Relaxed surfaces of Hf5NbC5 (C2/m)

Miller indices refer to the conventional cell with roughly a = 10.3 Å, b = 4.6 Å, c = 6.5 Å, beta = 108.5°. A slab's termination, or an adsorbate's site, needn't be the most stable one. Unless it was free, the lattice is the bulk crystal's, which may come from another functional.

A (010) slab with C3Hf5Nb beyond the crystal's formula (48 C, 50 Hf and 10 Nb atoms), relaxed in r2SCAN:
108
Lattice="10.2748 0 0 -4.1282 12.3816 0 0 0 24.195" pbc="T T F"
C 8.203 1.066 7.45
C 0.007 5.125 7.45
C 2.041 9.286 7.432
C 1.01 2.062 7.481
Hf 6.299 2.119 7.528
Hf 1.912 4.072 7.528
C 7.201 4.129 7.481
Hf -2.032 6.196 7.469
C 6.167 7.219 7.472
C -1.054 8.256 7.509
C 5.136 10.317 7.509
C -2.084 11.354 7.472
Hf 6.114 12.376 7.469
Hf 2.922 0.971 7.567
Hf 5.288 5.22 7.567
Hf 0.932 7.265 7.601
Hf 4.142 8.353 7.573
Hf -0.06 10.22 7.573
Hf 3.151 11.308 7.601
Nb -1.032 3.095 7.717
Nb -3.096 9.286 7.72
C 3.072 1.04 9.739
C 6.151 2.078 9.745
C 2.06 4.112 9.745
C 5.138 5.151 9.739
Hf 5.131 0.012 9.814
Hf 8.13 1.045 9.837
Hf 1.055 2.119 9.822
C -1.032 3.095 9.775
Hf 7.156 4.072 9.822
Hf 0.081 5.146 9.837
Hf 3.08 6.179 9.814
C 1.012 7.234 9.765
Hf 6.067 7.245 9.845
Hf -1.014 8.303 9.846
C 4.092 8.27 9.777
C -3.096 9.286 9.772
C -0.009 10.302 9.777
Hf 5.097 10.269 9.846
Hf -1.984 11.327 9.845
C 3.07 11.339 9.765
Nb 2.041 9.286 9.887
Nb 4.105 3.095 9.953
Hf 0 0 12.097
Hf 2.996 1.039 12.095
C 8.217 1.042 12.093
C 1.03 2.073 12.091
Hf 6.193 2.125 12.093
Nb -1.032 3.095 12.086
C 4.105 3.095 12.082
Hf 2.017 4.066 12.093
C 7.18 4.118 12.091
C -0.007 5.149 12.093
Hf 5.214 5.152 12.095
Hf -2.064 6.191 12.097
Hf 0.932 7.229 12.1
C 6.153 7.233 12.102
C -1.034 8.264 12.104
Hf 4.129 8.316 12.102
Nb -3.096 9.286 12.109
C 2.041 9.286 12.113
Hf -0.047 10.256 12.102
C 5.116 10.309 12.104
C -2.071 11.34 12.102
Hf 3.15 11.343 12.1
Nb 2.041 9.286 14.242
Hf 1.05 2.112 14.349
Nb 4.105 3.095 14.308
Hf 7.161 4.078 14.349
C 3.076 1.043 14.43
Hf 8.131 1.055 14.35
C 6.156 2.079 14.418
C -1.032 3.095 14.423
C 2.055 4.111 14.418
Hf 0.08 5.136 14.35
C 5.134 5.148 14.43
Hf 3.067 6.203 14.381
Hf 6.066 7.236 14.358
Hf -1.009 8.31 14.373
C -3.096 9.286 14.42
Hf 5.092 10.263 14.373
Hf -1.983 11.336 14.358
Hf 1.016 12.37 14.381
C 1.008 7.231 14.456
C 4.087 8.269 14.45
C -0.004 10.303 14.45
C 3.074 11.342 14.456
Nb -1.032 3.095 16.475
Nb -3.096 9.286 16.477
Hf 2.996 1.074 16.594
Hf 6.207 2.162 16.622
Hf 2.004 4.029 16.622
Hf 5.215 5.117 16.594
Hf 0.858 7.162 16.628
Hf 3.224 11.411 16.628
Hf 0.032 0.006 16.726
C 8.231 1.028 16.723
C 1.01 2.065 16.686
C 7.2 4.126 16.686
C -0.02 5.163 16.723
Hf 8.178 6.185 16.726
C 6.139 7.257 16.745
C -1.054 8.253 16.714
Hf 4.235 8.31 16.667
Hf -0.152 10.263 16.667
C 5.137 10.32 16.714
C -2.057 11.316 16.745
C 4.105 3.095 16.763

A (010) slab with C3Hf5Nb beyond the crystal's formula (23 C, 25 Hf and 5 Nb atoms), relaxed in r2SCAN:
53
Lattice="6.5258 0 0 3.2499 9.7473 0 0 0 24.195" pbc="T T F"
Hf 0 0 7.492
C 1.643 1.627 7.467
C 4.888 1.619 7.477
Hf 3.27 3.107 7.542
Hf 6.505 6.641 7.542
C 4.888 8.128 7.477
C 8.133 8.12 7.467
Hf 6.517 3.099 7.579
Hf 3.259 6.648 7.579
Nb 3.263 0 7.721
C 6.509 3.245 9.746
C 3.266 6.503 9.746
C 3.263 0 9.778
Hf 1.673 1.7 9.848
Hf 4.847 1.671 9.832
C 3.273 3.254 9.754
Hf 1.625 4.874 9.811
C 6.502 6.493 9.754
Hf 8.102 8.047 9.848
Hf 4.928 8.076 9.832
Nb 4.888 4.874 9.957
Hf 0 0 12.097
Nb 3.263 0 12.097
C 1.636 1.614 12.097
C 4.885 1.635 12.097
Hf 3.3 3.2 12.097
Hf 6.49 3.166 12.097
C 4.888 4.874 12.097
Hf 6.476 6.547 12.097
Hf 3.286 6.582 12.097
C 4.891 8.113 12.097
C 8.139 8.133 12.097
Nb 4.888 4.874 14.238
Hf 1.673 1.7 14.347
Hf 8.102 8.047 14.347
C 3.263 0 14.417
Hf 4.847 1.671 14.363
C 6.509 3.245 14.449
C 3.273 3.254 14.441
Hf 1.625 4.874 14.384
C 3.266 6.503 14.449
C 6.502 6.493 14.441
Hf 4.928 8.076 14.363
Nb 3.263 0 16.474
Hf 6.517 3.099 16.616
Hf 3.259 6.648 16.616
Hf 0 0 16.703
C 1.643 1.627 16.728
C 4.888 1.619 16.718
Hf 3.27 3.107 16.653
Hf 6.505 6.641 16.653
C 4.888 8.128 16.718
C 8.133 8.12 16.728

A (010) slab (25 C, 25 Hf and 5 Nb atoms), relaxed in r2SCAN:
55
Lattice="6.5258 0 0 3.2499 9.7473 0 0 0 24.195" pbc="T T F"
Hf 0 0 7.448
C 4.888 4.874 7.442
C 1.643 1.614 7.455
C 4.888 1.607 7.511
C 4.887 8.14 7.511
C 8.133 8.134 7.455
Hf 3.334 3.172 7.563
Hf 6.465 3.166 7.595
Hf 3.31 6.582 7.595
Hf 6.442 6.576 7.563
Nb 3.263 0 7.716
C 3.263 0 9.77
Hf 1.674 1.705 9.834
Hf 4.854 1.66 9.84
C 3.276 3.249 9.77
C 6.512 3.246 9.76
Hf 1.625 4.874 9.812
C 3.264 6.501 9.76
C 6.499 6.498 9.77
Hf 8.101 8.042 9.834
Hf 4.922 8.087 9.84
Nb 4.888 4.874 9.866
Hf 0 0 12.097
Nb 3.263 0 12.097
C 1.642 1.632 12.097
C 4.885 1.632 12.097
Hf 3.316 3.203 12.097
Hf 6.482 3.179 12.097
C 4.888 4.874 12.097
Hf 6.46 6.544 12.097
Hf 3.294 6.569 12.097
C 4.89 8.115 12.097
C 8.134 8.116 12.097
Nb 4.888 4.874 14.329
C 3.263 0 14.425
Hf 1.674 1.705 14.361
Hf 4.854 1.66 14.355
C 3.276 3.249 14.425
C 6.512 3.246 14.435
Hf 1.625 4.874 14.383
C 3.264 6.501 14.435
C 6.499 6.498 14.425
Hf 8.101 8.042 14.361
Hf 4.922 8.087 14.355
Nb 3.263 0 16.479
Hf 3.334 3.172 16.632
Hf 6.465 3.166 16.6
Hf 3.31 6.582 16.6
Hf 6.442 6.576 16.632
Hf 0 0 16.747
C 1.643 1.614 16.74
C 4.888 1.607 16.684
C 4.887 8.14 16.684
C 8.133 8.134 16.74
C 4.888 4.874 16.753

A (010) slab with CHf5Nb beyond the crystal's formula (46 C, 50 Hf and 10 Nb atoms), relaxed in r2SCAN:
106
Lattice="10.2748 0 0 -4.1282 12.3816 0 0 0 24.195" pbc="T T F"
C 2.041 9.286 7.433
C 8.204 1.063 7.456
C 1.019 2.058 7.465
Hf 6.328 2.121 7.53
Hf 1.883 4.069 7.53
C 7.192 4.133 7.465
C 0.006 5.128 7.456
C 6.168 7.227 7.48
C -1.055 8.259 7.518
C 5.137 10.314 7.518
C -2.085 11.345 7.48
Hf 10.232 0.027 7.55
Hf 2.915 0.958 7.553
Hf 5.295 5.233 7.553
Hf -2.021 6.164 7.55
Hf 0.93 7.269 7.594
Hf 4.144 8.353 7.573
Hf -0.062 10.22 7.573
Hf 3.152 11.303 7.594
Nb -3.096 9.286 7.731
Nb -1.032 3.095 7.789
C 3.066 1.052 9.744
C 6.134 2.071 9.748
C 2.076 4.12 9.748
C 5.144 5.138 9.744
Hf 5.12 0.009 9.804
Hf 8.103 1.003 9.815
Hf 1.089 2.106 9.787
Hf 7.122 4.085 9.787
Hf 0.108 5.187 9.815
Hf 3.091 6.182 9.804
C 1.018 7.226 9.776
Hf 6.063 7.247 9.838
Hf -1.007 8.309 9.845
C 4.084 8.267 9.779
C -3.096 9.286 9.808
C -0.001 10.305 9.779
Hf 5.09 10.264 9.845
Hf -1.98 11.325 9.838
C 3.065 11.346 9.776
Nb 4.105 3.095 9.942
Nb 2.041 9.286 9.883
Nb -3.096 9.286 11.981
Hf 0 0 12.097
Hf 2.991 1.046 12.091
C 8.221 1.049 12.07
C 1.013 2.074 12.072
Hf 6.2 2.123 12.082
C 4.105 3.095 12.073
Hf 2.011 4.068 12.082
C 7.197 4.117 12.072
C -0.01 5.142 12.07
Hf 5.219 5.144 12.091
Hf -2.064 6.191 12.097
Hf 0.927 7.237 12.104
C 6.157 7.24 12.125
C -1.051 8.265 12.123
Hf 4.136 8.314 12.113
C 2.041 9.286 12.122
Hf -0.053 10.258 12.113
C 5.133 10.308 12.123
C -2.075 11.333 12.125
Hf 3.155 11.335 12.104
Nb -1.032 3.095 12.214
Hf 1.057 2.118 14.35
Nb 4.105 3.095 14.312
Hf 7.154 4.073 14.35
Nb 2.041 9.286 14.253
C 3.082 1.036 14.419
Hf 8.127 1.057 14.357
C 6.148 2.076 14.416
C -1.032 3.095 14.387
C 2.063 4.115 14.416
Hf 0.084 5.134 14.357
C 5.129 5.155 14.419
Hf 3.055 6.199 14.391
Hf 6.039 7.194 14.38
Hf -0.975 8.297 14.408
C 4.07 8.262 14.447
C 0.012 10.311 14.447
Hf 5.057 10.275 14.408
Hf -1.956 11.378 14.38
Hf 1.027 12.373 14.391
C 1.002 7.243 14.451
C 3.08 11.329 14.451
Nb -3.096 9.286 16.406
Nb -1.032 3.095 16.464
Hf 2.994 1.079 16.601
Hf 6.208 2.162 16.622
Hf 2.003 4.029 16.622
Hf 5.217 5.112 16.601
Hf 8.168 6.217 16.645
Hf 0.851 7.149 16.642
Hf 3.231 11.423 16.642
Hf -4.085 12.355 16.645
C 8.232 1.036 16.715
C 1.009 2.068 16.677
C 7.202 4.123 16.677
C -0.021 5.154 16.715
C 6.14 7.253 16.739
C -1.045 8.249 16.73
Hf 4.264 8.312 16.665
Hf -0.181 10.26 16.665
C 5.128 10.324 16.73
C -2.058 11.319 16.739
C 4.105 3.095 16.762
